Relaxed crystal structures

Ga4GeS4 (Pa-3), relaxed in r2SCAN:
{"group": "Pa-3", "cell": {"a": 11.522}, "sites": [["Ga", "8c", 0.2218, 0.2218, 0.2218], ["Ga", "24d", 0.0387, 0.5661, 0.723], ["Ge", "8c", 0.0997, 0.0997, 0.0997], ["S", "8c", 0.4182, 0.4182, 0.4182], ["S", "24d", 0.084, 0.7475, 0.1618]]}

In4GeS4 (Pa-3), relaxed in r2SCAN:
{"group": "Pa-3", "cell": {"a": 12.304}, "sites": [["In", "8c", 0.2237, 0.2237, 0.2237], ["In", "24d", 0.0355, 0.5603, 0.7256], ["Ge", "8c", 0.1009, 0.1009, 0.1009], ["S", "8c", 0.4234, 0.4234, 0.4234], ["S", "24d", 0.0771, 0.7464, 0.1691]]}

In4GeSe4 (Pa-3), relaxed in r2SCAN:
{"group": "Pa-3", "cell": {"a": 12.688}, "sites": [["In", "8c", 0.2205, 0.2205, 0.2205], ["In", "24d", 0.0416, 0.5598, 0.7214], ["Ge", "8c", 0.1004, 0.1004, 0.1004], ["Se", "8c", 0.424, 0.424, 0.424], ["Se", "24d", 0.076, 0.7424, 0.1666]]}

In4SnS4 (Pa-3), relaxed in r2SCAN:
{"group": "Pa-3", "cell": {"a": 12.545}, "sites": [["In", "8c", 0.2282, 0.2282, 0.2282], ["In", "24d", 0.0289, 0.5676, 0.7296], ["Sn", "8c", 0.1001, 0.1001, 0.1001], ["S", "8c", 0.423, 0.423, 0.423], ["S", "24d", 0.0767, 0.7445, 0.1723]]}
